Relaxed surfaces of Ca3MoO6 (P21/c)

Miller indices refer to the conventional cell with roughly a = 5.5 Å, b = 5.8 Å, c = 9.7 Å, beta = 124.6°. A slab's termination, or an adsorbate's site, needn't be the most stable one. Unless it was free, the lattice is the bulk crystal's, which may come from another functional.

A (10-1) slab (12 Ca, 4 Mo and 24 O atoms), relaxed in r2SCAN+rVV10:
40
Lattice="5.7948 0 0 0 7.9395 0 0 0 25.6241" pbc="T T F"
O 3.457 0.235 7.721
O 4.088 4.109 7.991
O 0.376 5.747 7.953
O 0.385 2.401 8.294
Ca 5.487 0.067 8.36
Ca 2.734 2.172 8.448
Ca 2.721 6.201 8.443
Mo 5.746 4.142 8.739
O 1.745 4.294 9.546
O 1.579 7.653 9.989
O 4.288 7.154 10.273
O 5.093 4.225 10.452
O 3.362 1.776 10.652
Mo 2.93 0.013 11.291
Ca 2.974 4.038 11.384
Ca 0.325 6.113 11.409
Ca 5.53 2.134 11.698
O 2.557 6.2 12.065
O 1.401 0.686 12.414
O 4.08 0.432 12.799
O 1.183 3.628 12.825
O 4.299 3.374 13.21
O 5.455 5.799 13.559
Ca 2.633 1.926 13.926
Ca 0.077 0.021 14.24
Ca 3.223 5.886 14.215
Mo 0.033 4.046 14.333
O 0.465 2.284 14.972
O 2.196 7.774 15.172
O 1.39 4.845 15.352
O 4.476 4.346 15.635
O 4.642 7.705 16.078
Mo 2.849 7.857 16.886
Ca 5.631 1.888 17.176
Ca 5.618 5.798 17.181
O 3.282 1.659 17.33
Ca 2.59 3.992 17.264
O 1.191 7.89 17.633
O 3.273 6.252 17.671
O 0.56 3.825 17.903

A (001) slab (12 Ca, 4 Mo and 24 O atoms), relaxed in r2SCAN+rVV10 with the first 16 atoms held:
40
Lattice="5.4924 0 0 0 5.7948 0 0 0 29.6791" pbc="T T F"
Mo 0.056 0 12.05
Ca 2.802 2.897 12.05
O 1.621 4.78 12.457
O 0.975 1.601 12.62
O 4.915 5.484 13.84
Ca 2.716 0.353 13.985
Ca 0.16 3.25 14.085
O 3.453 2.586 14.23
O 1.902 4.498 15.449
O 1.255 1.883 15.613
Ca 0.074 0 16.02
Mo 2.821 2.897 16.02
O 4.386 3.912 16.427
O 3.739 1.297 16.59
O 2.188 3.209 17.81
Ca 5.481 2.544 17.955
O 1.97 4.263 7.318
O 1.284 1.75 7.858
Ca 0.091 5.621 7.922
Mo 2.6 2.903 8.298
O 3.814 1.405 8.51
O 4.214 3.986 8.631
Ca 5.333 2.482 9.975
O 1.99 3.292 9.965
Ca 2.955 5.523 10.054
O 0.655 0.243 10.223
O 4.6 4.211 11.515
O 3.995 1.057 11.598
Ca 2.928 5.443 18.065
O 0.709 0.295 18.194
O 4.743 4.134 19.524
O 4.021 0.979 19.631
Mo 0.155 0.009 20.018
Ca 2.811 2.924 20.01
O 1.769 4.875 20.352
O 0.995 1.647 20.527
Ca 2.97 0.478 21.767
Ca 5.413 3.226 21.798
O 5.096 5.492 21.809
O 3.407 2.577 22.134

A (11-3) slab (24 Ca, 8 Mo and 48 O atoms), relaxed in r2SCAN+rVV10:
80
Lattice="7.9841 0 0 0.4019 11.2707 0 0 0 26.174" pbc="T T F"
O 0.608 7.227 7.77
O 7.667 1.541 7.924
O 4.056 5.104 7.996
O 4.137 10.814 7.967
O 6.525 8.864 8.172
Ca 6.217 11.211 8.529
Ca 3.924 3.069 8.681
Ca 4.266 8.759 8.663
Ca 1.82 0.083 8.783
Ca 5.982 5.602 8.973
Ca 2.361 6.013 8.959
Mo 8.119 8.421 8.977
O 6.127 3.325 9.149
O 1.814 2.403 9.2
Mo 7.93 2.802 9.162
O 0.384 4.636 9.267
O 2.061 8.541 9.406
O 8.176 10.302 9.47
O 4.382 6.77 10.156
O 4.705 1.09 10.288
O 7.492 7.436 10.347
O 4.74 9.643 10.727
O 7.746 2.114 10.828
O 3.662 4.089 10.825
O 2.25 0.123 11.08
Ca 0.215 5.543 11.532
Ca 2.036 2.514 11.643
Ca 5.615 2.834 11.567
O 5.975 5.136 11.606
Ca 0.416 11.196 11.596
Mo 4.117 5.727 11.716
O 2.328 6.296 11.657
Ca 2.722 8.607 11.745
Mo 4.501 11.252 11.68
Ca 6.406 8.591 12.085
O 6.256 11.039 12.398
O 3.79 1.597 12.739
O 0.668 9.243 12.725
O 4.701 7.262 12.777
O 0.827 3.921 13.002
O 3.781 10.179 13.172
O 0.416 1.232 13.435
O 3.94 4.857 13.449
O 7.891 6.838 13.397
O 6.336 3.061 13.776
Ca 6.186 5.509 14.089
Ca 1.886 5.493 14.429
Ca 2.17 0.315 14.531
Mo 0.107 2.848 14.494
O 2.28 7.804 14.517
Mo 0.49 8.373 14.458
Ca 4.192 2.904 14.578
Ca 4.393 8.557 14.642
O 6.617 8.964 14.568
Ca 6.977 11.266 14.607
O 1.956 2.706 15.094
O 4.444 0.716 15.346
O 0.946 10.011 15.349
O 7.852 4.458 15.447
O 5.1 6.665 15.827
O 7.485 1.739 15.886
O 8.209 7.33 16.018
O 4.416 3.798 16.704
O 2.547 5.559 16.768
O 4.223 9.464 16.907
Mo 4.26 0.028 17.012
O 2.391 0.426 16.974
O 6.465 10.775 17.025
Mo 4.473 5.679 17.197
Ca 2.247 8.087 17.215
Ca 6.61 8.498 17.201
Ca 2.386 2.747 17.391
Ca 0.342 5.341 17.511
Ca 0.684 11.031 17.493
Ca 6.375 2.889 17.645
O 6.067 5.236 18.002
O 0.471 3.287 18.207
O 0.552 8.996 18.178
O 4.523 1.289 18.25
O 3.999 6.873 18.404

A (010) slab (12 Ca, 4 Mo and 24 O atoms), relaxed in r2SCAN+rVV10:
40
Lattice="5.4924 0 0 -0.0372 7.9394 0 0 0 26.9137" pbc="T T F"
O 4.401 4.681 7.725
O 1.559 3.655 8.254
O 4.83 2.168 8.866
Mo 5.404 3.938 8.96
Ca 2.68 5.545 9.072
Ca 5.396 0.016 9.191
O 0.514 5.862 9.415
Ca 2.656 2.234 9.693
O 3.423 7.508 10.1
O 3.974 4.266 10.336
O 1.238 0.562 10.857
O 1.008 3.564 10.861
Ca -0.023 5.666 11.613
O 3.454 1.779 11.77
Mo 2.743 7.91 11.9
Ca 2.765 3.902 12.228
O 2.165 6.139 12.235
Ca 0.139 1.983 12.282
O 4.382 7.483 12.73
O 1.85 0.53 13.456
O 4.578 4.5 13.458
O 1.654 3.513 14.184
Ca 2.866 5.952 14.632
O 4.93 2.169 14.678
Ca 0 7.871 14.686
Mo 0.015 3.94 15.014
O 0.689 5.748 15.143
Ca 2.742 1.696 15.301
O 3.966 4.532 16.057
O 3.736 7.534 16.053
O 1.247 0.296 16.578
O 0.695 3.539 16.814
Ca 5.384 6.203 17.221
O 3.279 1.893 17.499
Ca 2.631 3.986 17.722
Ca 5.445 1.575 17.842
O 2.065 6.138 18.048
Mo 2.639 7.908 17.954
O 4.287 7.625 18.66
O 1.674 0.711 19.189

A (111) slab (24 Ca, 8 Mo and 48 O atoms), relaxed in r2SCAN+rVV10:
80
Lattice="7.9841 0 0 -0.4531 11.2324 0 0 0 25.9399" pbc="T T F"
O 3.407 4.486 7.626
O 0.353 2.164 7.804
O -0.202 7.889 7.768
O 3.636 9.539 8.023
O 5.547 11.208 8.181
Ca -0.005 5.871 8.529
Ca 5.919 8.665 8.465
Ca 0.222 0.187 8.614
Ca 6.459 2.732 8.712
Ca 1.623 8.622 8.715
Ca 2.168 2.724 8.776
O 5.787 4.995 8.798
Mo 3.943 5.488 8.97
O 2.292 6.427 9.037
Mo 3.889 11.087 8.952
O 4.32 1.762 9.136
O 1.978 11.185 9.128
O 4.718 7.141 9.657
O 0.558 3.957 10.039
O 7.346 9.537 10.148
O 7.457 1.405 10.435
O 3.591 4.552 10.454
O 4.277 10.506 10.603
O -0.186 6.82 10.659
O 1.772 8.654 11.026
O 1.965 2.066 11.413
Ca 4.23 2.606 11.386
Ca 1.77 5.787 11.416
Ca 5.9 5.774 11.437
Mo 0.184 2.82 11.496
Ca 3.977 8.359 11.492
O 6.349 3.489 11.596
Mo -0.047 8.478 11.613
Ca 2.051 11.009 11.758
Ca 6.158 11.085 11.943
O 6.128 8.313 12.204
O 0.171 10.105 12.629
O 0.763 4.209 12.707
O 3.596 6.502 12.754
O 4.752 0.991 12.851
O 7.814 1.735 13.089
O 0.533 7.456 13.185
O 3.367 9.749 13.233
O 3.958 3.853 13.311
O 5.985 5.645 13.736
Ca 5.955 2.873 13.997
Ca 2.078 2.949 14.182
Mo 4.176 5.48 14.327
O 5.764 10.469 14.344
Ca 0.153 5.599 14.447
Mo 3.945 11.139 14.444
O 2.618 0.66 14.526
Ca 2.359 8.171 14.524
Ca 6.213 8.184 14.503
Ca 0.353 0.12 14.554
O 2.357 5.304 14.913
O 7.836 3.452 15.336
O 4.315 7.138 15.281
O 5.11 1.321 15.505
O 0.538 9.406 15.486
O 4.767 4.421 15.792
O 3.571 10.001 15.901
O 7.395 6.817 16.283
O 0.262 0.963 16.804
O 2.151 2.773 16.812
O 1.837 7.531 16.902
Mo 0.24 2.871 16.988
Mo 0.186 8.47 16.97
O 6.326 8.964 17.141
Ca 2.414 0.002 17.164
Ca 2.507 5.336 17.225
Ca 5.655 11.226 17.228
Ca 4.36 2.539 17.326
Ca 4.135 8.087 17.411
Ca 6.195 5.293 17.475
O 6.567 2.75 17.759
O 0.493 4.419 17.917
O 4.229 0.562 18.136
O 4.331 6.07 18.171
O 0.722 9.472 18.314

A (11-1) slab (18 Ca, 6 Mo and 36 O atoms), relaxed in r2SCAN+rVV10 with the first 20 atoms held:
60
Lattice="7.9395 0 0 0.0257 7.9841 0 0 0 25.9767" pbc="T T F"
Ca 1.96 1.867 11.496
O 0.427 0.125 11.647
O 4.57 3.247 11.581
Ca 2.074 5.989 11.634
O 3.421 0.104 12.035
O 7.564 3.225 11.968
Ca 5.943 5.346 11.982
Ca 6.031 1.484 12.119
O 5.808 7.341 13.122
O 0.613 5.357 13.365
O 3.607 5.745 13.364
O 1.826 2.898 13.55
Mo 0.039 3.564 13.801
Ca 4.008 3.564 13.801
Ca 0.051 7.557 13.801
Mo 4.021 7.557 13.801
O 6.191 4.231 14.052
O 4.41 1.384 14.238
O 7.403 1.772 14.237
O 2.234 7.772 14.48
O 0.625 4.303 7.643
Ca 2.116 5.933 7.701
O 4.489 7.407 7.691
Ca 1.971 2.593 7.856
O 3.571 4.249 7.985
O 7.541 7.583 7.969
Ca 5.748 1.273 8.06
Ca 5.967 5.769 8.132
O 5.809 3.468 9.058
O 3.612 1.934 9.341
O 0.631 1.592 9.423
O 1.801 7.062 9.591
Mo 4.079 3.748 9.786
Ca 7.932 3.825 9.752
Ca 3.969 7.739 9.835
Mo 0.03 7.786 9.789
O 6.149 0.46 10.097
O 4.456 5.555 10.221
O 7.345 6.003 10.197
O 2.233 3.979 10.354
Ca 1.979 5.708 15.496
Ca 2.023 1.705 15.648
O 4.558 7.006 15.585
O 0.407 3.907 15.682
O 7.592 6.882 15.835
O 3.272 3.852 15.92
Ca 5.959 1.28 16.084
Ca 6.087 5.193 16.162
O 0.356 1.218 17.19
O 3.856 1.579 17.182
O 5.844 3.172 17.383
Mo 0.029 7.304 17.545
Mo 3.912 3.455 17.583
O 1.868 7.06 17.574
O 4.424 5.174 17.933
Ca 4.067 7.404 17.901
Ca 0.166 3.347 17.983
O 6.326 7.893 18.132
O 7.672 5.61 18.16
O 2.514 3.36 18.663

A (011) slab (36 Ca, 12 Mo and 72 O atoms), relaxed in r2SCAN+rVV10 with the first 44 atoms held:
120
Lattice="9.8293 0 0 0.0415 10.9847 0 0 0 29.062" pbc="T T F"
Ca 1.928 2.72 12.191
Ca 6.853 5.467 12.191
Ca 1.949 8.213 12.191
Ca 6.874 10.959 12.191
O 3.147 0.889 12.902
O 3.167 6.381 12.902
Ca 4.991 2.623 13.105
Ca 5.012 8.116 13.105
O 9.811 2.076 13.224
O 9.832 7.569 13.224
O 8.288 4.28 13.472
O 8.308 9.773 13.472
O 7.143 1.8 13.574
O 7.164 7.293 13.574
O 5.274 4.821 13.727
Ca 0.503 5.368 13.675
O 5.294 10.313 13.727
Ca 0.524 10.86 13.675
O 2.714 3.898 13.951
O 2.735 9.391 13.951
Mo 8.551 2.714 14.531
Mo 3.647 5.46 14.531
Mo 8.572 8.206 14.531
Mo 3.668 10.952 14.531
O 4.559 1.53 15.111
O 4.58 7.022 15.111
O 1.999 0.607 15.335
O 2.02 6.099 15.335
Ca 6.77 0.06 15.387
Ca 6.791 5.552 15.387
O 0.13 3.628 15.488
O 0.15 9.12 15.488
O 8.815 1.148 15.59
O 8.836 6.64 15.59
O 7.291 3.351 15.838
O 7.312 8.844 15.838
Ca 2.282 2.804 15.957
Ca 2.303 8.297 15.957
O 4.126 4.539 16.16
O 4.147 10.032 16.16
Ca 5.345 2.707 16.871
Ca 0.44 5.454 16.871
Ca 5.365 8.2 16.871
Ca 0.461 10.946 16.871
Ca 3.552 5.425 7.673
O 9.707 0.987 8.185
O 0.032 6.427 8.216
O 6.003 1.546 8.526
O 5.061 4.225 8.549
O 6.301 7.686 8.515
Ca 7.973 2.282 8.574
Ca 1.373 8.242 8.649
Ca 1.436 2.615 8.701
O 3.563 7.282 8.802
O 1.989 4.784 8.968
O 4.764 9.831 8.986
Ca 6.966 10.309 8.984
O 3.493 1.939 9.117
O 9.284 3.907 9.148
O 1.816 10.363 9.101
Ca 6.797 5.556 9.161
O 9.132 9.393 9.229
Mo 5.003 8.193 9.708
Mo 5.055 2.607 9.76
Mo 0.252 5.523 9.762
Mo 0.22 10.948 9.798
O 8.23 0.735 10.371
O 6.766 3.551 10.439
O 1.219 7.005 10.472
Ca 3.428 0.001 10.605
O 0.961 1.543 10.574
O 8.484 6.071 10.622
Ca 3.297 5.572 10.802
O 5.417 6.556 10.789
O 6.515 9.091 10.858
O 5.335 1.276 11.058
O 4.028 3.502 11.166
O 3.832 8.74 11.166
Ca 8.645 8.316 11.295
Ca 8.768 2.873 11.381
O 0.804 4.543 11.418
O 0.564 10.031 11.479
O 6.594 0.85 17.619
O 6.597 6.45 17.591
Ca 8.414 8.063 17.702
O 3.417 2.208 17.844
Ca 8.412 2.688 17.786
O 0.835 7.48 17.904
O 0.738 1.911 18.136
O 3.476 7.329 18.073
O 1.965 9.741 18.228
Ca 3.918 0.029 18.37
O 8.722 4.938 18.364
Ca 4.096 5.137 18.417
O 1.875 4.461 18.456
O 6.194 3.937 18.579
O 5.995 9.492 18.56
O 8.763 10.206 18.834
Mo 2.189 8.141 19.067
Mo 2.284 2.772 19.344
Mo 7.087 5.53 19.302
Mo 6.979 10.971 19.354
O 7.815 1.593 19.848
O 7.956 7.162 19.837
O 2.486 1.021 20.02
O 5.463 6.047 20.045
O 5.365 0.683 20.106
Ca 0.246 5.179 20.122
Ca 0.119 0.934 20.211
O 3.734 3.496 20.166
Ca 5.704 8.238 20.346
O 3.48 8.92 20.255
O 1.254 7.37 20.433
Ca 5.98 2.849 20.502
O 0.951 3.11 20.587
O 7.677 4.581 20.744
Ca 9.181 8.879 20.855
O 7.154 9.889 20.905
O 0.728 10.326 21.634
Ca 2.782 10.549 21.591

A (001) slab (12 Ca, 4 Mo and 24 O atoms), relaxed in r2SCAN+rVV10:
40
Lattice="5.4924 0 0 0 5.7948 0 0 0 30.7988" pbc="T T F"
O 0.622 0.38 7.644
Ca 2.707 5.52 7.847
O 4.405 4.355 8.728
O 3.836 1.07 9.078
Mo 5.445 0.08 9.318
Ca 2.826 2.925 9.59
O 1.554 4.737 9.682
O 0.95 1.548 10.074
O 4.871 5.413 11.17
Ca 2.658 0.297 11.348
Ca 0.141 3.239 11.476
O 3.441 2.529 11.659
O 1.856 4.458 12.817
O 1.201 1.876 13.045
Ca 0.013 5.775 13.352
Mo 2.773 2.863 13.453
O 4.321 3.909 13.844
O 3.699 1.276 14.002
O 2.153 3.181 15.229
Ca 5.44 2.517 15.341
Ca 2.892 5.414 15.458
O 0.686 0.283 15.569
O 4.632 4.174 16.797
O 4.01 1.012 16.955
Mo 0.066 5.76 17.346
Ca 2.826 2.877 17.447
O 1.638 4.773 17.754
O 0.983 1.56 17.981
O 4.891 5.427 19.14
Ca 2.698 0.341 19.323
Ca 0.181 3.194 19.451
O 3.461 2.515 19.629
O 1.889 4.446 20.725
O 1.285 1.84 21.117
Ca 0.013 0.028 21.208
Mo 2.886 2.978 21.481
O 4.495 3.967 21.721
O 3.927 1.458 22.071
Ca 0.132 2.623 22.952
O 2.217 3.278 23.155

A (001) slab (18 Ca, 6 Mo and 36 O atoms), relaxed in r2SCAN+rVV10 with the first 26 atoms held:
60
Lattice="5.4924 0 0 0 5.7948 0 0 0 37.6185" pbc="T T F"
O 4.915 5.484 13.84
Ca 2.716 0.353 13.985
Ca 0.16 3.25 14.085
O 3.453 2.586 14.23
O 1.902 4.498 15.449
O 1.255 1.883 15.613
Ca 0.074 0 16.02
Mo 2.821 2.897 16.02
O 4.386 3.912 16.427
O 3.739 1.297 16.59
O 2.188 3.209 17.81
Ca 5.481 2.544 17.955
Ca 2.925 5.442 18.054
O 0.726 0.311 18.199
O 4.666 4.194 19.419
O 4.02 1.015 19.583
Mo 0.093 0 19.989
Ca 2.839 2.897 19.989
O 1.658 4.78 20.396
O 1.012 1.601 20.56
O 4.952 5.484 21.779
Ca 2.754 0.353 21.924
Ca 0.197 3.25 22.024
O 3.49 2.586 22.169
O 1.939 4.498 23.389
O 1.292 1.883 23.552
O 1.988 4.253 7.344
O 1.308 1.734 7.873
Ca 0.108 5.605 7.914
Mo 2.622 2.888 8.318
O 3.839 1.391 8.513
O 4.239 3.97 8.64
Ca 5.351 2.462 9.994
O 2.02 3.269 9.988
Ca 2.979 5.517 10.042
O 0.67 0.204 10.213
O 4.614 4.189 11.518
O 4.01 1.047 11.594
Mo 0.077 5.765 12.029
Ca 2.809 2.908 12.103
O 1.621 4.777 12.485
O 0.984 1.584 12.595
Mo 2.853 2.899 23.962
Ca 0.108 5.793 23.958
O 4.417 3.915 24.387
O 3.774 1.299 24.539
O 2.214 3.213 25.743
Ca 0.019 2.533 25.904
Ca 2.965 5.441 26.004
O 0.743 0.289 26.134
O 4.776 4.13 27.47
O 4.055 0.976 27.572
Ca 2.842 2.92 27.947
Mo 0.189 0.004 27.958
O 1.804 4.873 28.292
O 1.026 1.645 28.463
Ca 3.005 0.475 29.707
Ca 5.444 3.222 29.738
O 5.132 5.49 29.751
O 3.436 2.575 30.072

A (11-3) slab (36 Ca, 12 Mo and 72 O atoms), relaxed in r2SCAN+rVV10 with the first 42 atoms held:
120
Lattice="7.9841 0 0 0.4019 11.2707 0 0 0 31.7902" pbc="T T F"
O 0.875 3.916 13.048
O 3.733 10.184 13.126
O 3.984 4.852 13.428
O 0.554 1.241 13.488
O 7.869 6.808 13.65
O 6.404 2.923 13.78
Ca 6.111 5.391 14.307
Ca 1.989 5.559 14.333
Mo 0.214 2.829 14.491
Ca 4.206 2.829 14.491
O 2.228 7.867 14.471
Mo 0.415 8.465 14.491
Ca 4.407 8.465 14.491
O 6.586 9.062 14.511
Ca 6.423 0.1 14.649
Ca 2.3 0.268 14.675
O 2.008 2.736 15.202
O 0.944 10.121 15.332
O 7.857 4.418 15.494
O 4.428 0.806 15.554
O 7.537 1.743 15.934
O 5.081 6.746 15.856
O 8.189 7.682 16.236
O 4.76 4.07 16.296
O 4.091 9.637 16.458
O 2.626 5.752 16.588
Ca 2.333 8.22 17.115
Ca 6.195 8.388 17.141
Ca 0.227 0.023 17.299
Mo 4.219 0.023 17.299
O 2.405 0.621 17.319
Ca 0.427 5.659 17.299
Mo 4.42 5.659 17.299
O 6.434 10.697 17.279
Ca 2.644 2.93 17.457
Ca 6.506 3.098 17.483
O 6.214 5.565 18.01
O 4.748 1.68 18.14
O 4.079 7.247 18.302
O 0.65 3.636 18.362
O 3.758 4.572 18.742
O 1.302 9.575 18.664
O 0.539 7.114 7.845
O 7.654 1.449 7.992
O 4.05 5.042 7.965
O 4.102 10.771 7.962
O 6.513 8.814 8.19
Ca 3.929 3.005 8.65
Ca 4.233 8.714 8.635
Ca 6.186 11.15 8.581
Ca 1.766 0.046 8.753
Ca 5.979 5.558 8.939
Ca 2.348 5.919 8.968
Mo 8.091 8.362 9.02
O 6.129 3.287 9.121
O 1.804 2.381 9.165
Mo 7.921 2.758 9.196
O 0.374 4.592 9.36
O 2.035 8.492 9.387
O 8.141 10.235 9.556
O 4.345 6.714 10.102
O 4.671 1.091 10.259
O 7.467 7.411 10.415
O 4.735 9.639 10.69
O 3.655 4.065 10.786
O 7.75 2.093 10.868
O 2.234 0.131 11.027
Ca 2.046 2.518 11.605
Ca 5.61 2.787 11.563
O 5.971 5.081 11.584
Ca 8.16 5.567 11.63
Mo 4.458 11.238 11.647
Mo 4.149 5.694 11.682
O 2.321 6.249 11.721
Ca 2.678 8.559 11.737
Ca 0.44 11.198 11.667
Ca 6.392 8.669 12.047
O 6.236 11.081 12.379
O 3.768 1.583 12.704
O 4.718 7.267 12.654
O 0.624 9.208 12.711
O 7.899 1.221 19.136
O 0.865 6.905 19.087
O 4.411 10.551 19.079
O 6.783 8.678 19.411
Ca 6.627 11.09 19.744
O 2.312 2.239 20.069
Mo 0.485 2.794 20.108
Mo 0.578 8.521 20.143
Ca 4.596 8.561 20.123
Ca 2.357 11.2 20.053
Ca 4.458 2.921 20.16
O 6.646 3.407 20.206
Ca 7.007 5.701 20.227
Ca 2.587 5.971 20.185
O 2.399 8.358 20.764
O 4.868 6.395 20.923
O 0.979 4.424 21.004
O 8.285 10.12 21.1
O 5.15 1.077 21.376
O 7.946 7.397 21.531
O 0.288 1.774 21.688
O 4.879 9.524 22.234
O 4.259 3.896 22.43
O 3 11.267 22.403
Mo 4.697 5.731 22.595
O 2.829 6.107 22.626
O 6.488 5.202 22.669
Mo 4.527 0.126 22.77
Ca 2.285 2.57 22.823
Ca 6.638 2.931 22.851
Ca 2.868 8.442 23.037
Ca 0.704 5.484 23.141
Ca 6.834 8.609 23.209
Ca 0.803 11.045 23.155
O 6.506 10.945 23.6
O 0.584 3.446 23.825
O 4.963 7.039 23.798
O 0.933 8.988 23.828
O 4.094 1.374 23.945

A (10-1) slab (18 Ca, 6 Mo and 36 O atoms), relaxed in r2SCAN+rVV10 with the first 26 atoms held:
60
Lattice="5.7948 0 0 0 7.9395 0 0 0 31.1165" pbc="T T F"
O 2.586 6.191 12.08
O 1.297 0.613 12.355
O 1.015 3.607 12.622
O 3.912 0.453 13.002
O 4.194 3.447 13.269
O 5.484 5.808 13.544
Ca 2.544 1.986 14.091
Ca 0 0.051 14.185
Mo 0 4.021 14.185
Ca 3.25 6.056 14.28
O 0.311 2.234 14.826
O 1.601 4.596 15.101
O 1.883 7.59 15.368
O 4.78 4.435 15.749
O 4.498 7.429 16.015
O 3.209 1.851 16.29
Ca 0.353 5.968 16.837
Mo 2.897 0.064 16.931
Ca 2.897 4.034 16.931
Ca 5.442 2.1 17.026
O 2.586 6.217 17.573
O 1.297 0.639 17.848
O 1.015 3.633 18.114
O 3.912 0.478 18.495
O 4.194 3.472 18.761
O 5.484 5.834 19.036
O 3.445 0.178 7.757
O 4.049 4.032 7.96
O 0.304 5.719 7.956
Ca 5.469 0.034 8.413
O 0.346 2.349 8.386
Ca 2.673 6.135 8.39
Ca 2.698 2.101 8.514
Mo 5.688 4.111 8.751
O 1.689 4.307 9.553
O 1.663 7.58 9.972
O 4.998 4.243 10.431
O 4.418 7.336 10.445
O 3.276 1.802 10.738
Mo 2.886 0.008 11.367
Ca 2.907 4.021 11.408
Ca 0.356 6.062 11.386
Ca 5.415 2.046 11.671
Ca 2.518 2.039 19.446
Ca 0.01 0.065 19.709
Mo 5.783 4.077 19.75
Ca 3.254 5.963 19.73
O 0.378 2.284 20.379
O 1.52 4.688 20.671
O 2.101 7.782 20.686
O 4.56 4.445 21.144
O 4.587 7.718 21.564
Mo 2.79 7.914 22.366
Ca 5.596 1.985 22.603
O 3.244 1.736 22.73
Ca 2.572 4.051 22.704
Ca 5.571 5.89 22.726
O 1.152 0.053 23.156
O 3.201 6.305 23.161
O 0.548 3.908 23.36

A (010) slab (18 Ca, 6 Mo and 36 O atoms), relaxed in r2SCAN+rVV10 with the first 24 atoms held:
60
Lattice="5.4924 0 0 -0.0372 7.9394 0 0 0 32.7085" pbc="T T F"
O 4.274 7.533 13.023
O 4.555 4.54 13.305
O 1.827 0.57 13.609
O 1.547 3.563 13.891
O 4.841 2.18 14.594
Ca 2.813 5.905 14.553
Ca 0 0 14.906
Mo -0.019 3.97 14.906
O 0.614 5.76 15.217
Ca 2.642 2.035 15.259
O 3.909 4.377 15.92
O 3.628 7.369 16.202
O 0.9 3.399 16.506
O 1.181 0.407 16.788
Ca 5.37 6.004 17.45
O 3.379 1.79 17.492
Mo 2.746 0 17.803
Ca 2.728 3.97 17.803
O 2.076 6.149 18.114
Ca 0.085 1.935 18.156
O 4.274 7.533 18.818
O 4.555 4.54 19.1
O 1.827 0.57 19.404
O 1.547 3.563 19.686
O 4.47 4.729 7.671
O 1.603 3.665 8.196
O 4.833 2.186 8.802
Mo 5.451 3.953 8.91
Ca 2.73 5.595 8.967
Ca 5.417 0.06 9.232
O 0.572 5.905 9.358
Ca 2.682 2.271 9.673
O 3.971 4.3 10.239
O 3.562 7.421 10.315
O 0.978 3.581 10.756
O 1.244 0.557 10.927
Ca 5.404 5.816 11.552
O 3.429 1.809 11.784
Mo 2.77 0.024 12.037
Ca 2.745 4.003 12.076
Ca 0.137 2.065 12.318
O 2.078 6.195 12.294
O 4.843 2.225 20.414
Ca 2.865 6.035 20.391
Ca 0.017 0.034 20.633
Mo 0.005 3.993 20.671
O 0.664 5.779 20.925
Ca 2.676 1.846 21.157
O 3.972 4.527 21.782
O 3.705 7.551 21.953
O 0.834 3.451 22.393
O 1.243 0.331 22.47
Ca 5.41 6.241 23.035
O 3.337 1.935 23.351
Ca 2.653 4.029 23.476
Ca 0.002 1.625 23.741
Mo 2.686 7.922 23.799
O 2.069 6.156 23.907
O 4.331 7.634 24.512
O 1.743 0.76 25.038

A (010) slab (18 Ca, 6 Mo and 36 O atoms), relaxed in r2SCAN+rVV10 with the first 24 atoms held:
60
Lattice="5.4924 0 0 -0.0372 7.9394 0 0 0 32.1003" pbc="T T F"
O 3.909 4.377 12.719
O 3.628 7.369 13.001
O 0.9 3.399 13.305
O 1.181 0.407 13.587
Ca 5.37 6.004 14.248
O 3.379 1.79 14.29
Mo 2.746 0 14.601
Ca 2.728 3.97 14.601
O 2.076 6.149 14.913
Ca 0.085 1.935 14.955
O 4.274 7.533 15.616
O 4.555 4.54 15.898
O 1.827 0.57 16.202
O 1.547 3.563 16.484
Ca 2.813 5.905 17.146
O 4.841 2.18 17.188
Ca 0 0 17.499
Mo -0.019 3.97 17.499
O 0.614 5.76 17.81
Ca 2.642 2.035 17.852
O 3.909 4.377 18.513
O 3.628 7.369 18.796
O 0.9 3.399 19.1
O 1.181 0.407 19.382
O 0.602 3.918 7.897
O 1.188 0.203 7.996
O 3.321 1.734 8.39
Ca 2.666 3.942 8.528
Ca 0.137 5.94 8.584
Ca 0.008 2.102 8.962
O 2.412 6.183 8.977
Mo 2.649 0.164 9.058
O 4.366 7.629 9.66
O 4.5 4.525 10.141
O 1.899 0.587 10.628
O 1.594 3.653 10.658
O 4.864 2.205 11.331
Ca 2.82 5.797 11.342
Mo -0.006 3.987 11.649
Ca 5.42 0.046 11.709
O 0.596 5.799 11.949
Ca 2.676 2.187 12.127
Ca 5.404 6.156 19.973
O 3.361 1.829 20.151
Ca 2.656 4.015 20.391
Mo 2.759 0.017 20.451
Ca 0.092 1.828 20.759
O 2.099 6.174 20.77
O 4.322 7.622 21.442
O 4.627 4.557 21.473
O 1.772 0.556 21.959
O 1.638 3.659 22.44
Mo 5.377 4.133 23.042
O 5.177 2.213 23.123
Ca 2.736 6.072 23.138
Ca 2.902 1.971 23.517
Ca 5.393 7.911 23.572
O 0.556 5.704 23.71
O 3.916 4.173 24.105
O 3.33 7.887 24.203
